Relaxed crystal structures

Fe3Co4 (C2/m), relaxed in r2SCAN:
{"group": "C2/m", "cell": {"a": 8.502, "b": 3.997, "c": 4.691, "beta": 95.96}, "sites": [["Fe", "2a", 0, 0, 0], ["Fe", "4i", 0.1459, 0, 0.5719], ["Co", "4i", 0.2854, 0, 0.1441], ["Co", "4i", 0.4292, 0, 0.7149]]}

Fe3Pt4 (R3), relaxed in r2SCAN:
{"group": "R3", "cell": {"a": 7.144, "c": 6.757}, "sites": [["Fe", "9b", 0.1469, 0.428, 0], ["Pt", "9b", 0.8588, 0.5717, -0.0069], ["Pt", "3a", 0, 0, 0.0186]]}

Fe3Rh4 (C2/m), relaxed in r2SCAN:
{"group": "C2/m", "cell": {"a": 9.096, "b": 4.205, "c": 4.978, "beta": 96.77}, "sites": [["Fe", "2a", 0, 0, 0], ["Fe", "4i", 0.1383, 0, 0.5838], ["Rh", "4i", 0.278, 0, 0.1682], ["Rh", "4i", 0.4222, 0, 0.7143]]}

Fe3Rh4 (R-3), relaxed in r2SCAN:
{"group": "R-3", "cell": {"a": 11.223, "c": 5.22}, "sites": [["Fe", "18f", 0.0469, 0.232, 0.6832], ["Rh", "18f", 0.0498, 0.2462, 0.1753], ["Rh", "3a", 0, 0, 0], ["Rh", "3b", 0, 0, 0.5]]}

Fe3Co4 (R3), relaxed in r2SCAN:
{"group": "R3", "cell": {"a": 6.637, "c": 6.189}, "sites": [["Fe", "9b", 0.1457, 0.4219, 0], ["Co", "9b", 0.8565, 0.5661, 0.0013], ["Co", "3a", 0, 0, -0.0058]]}
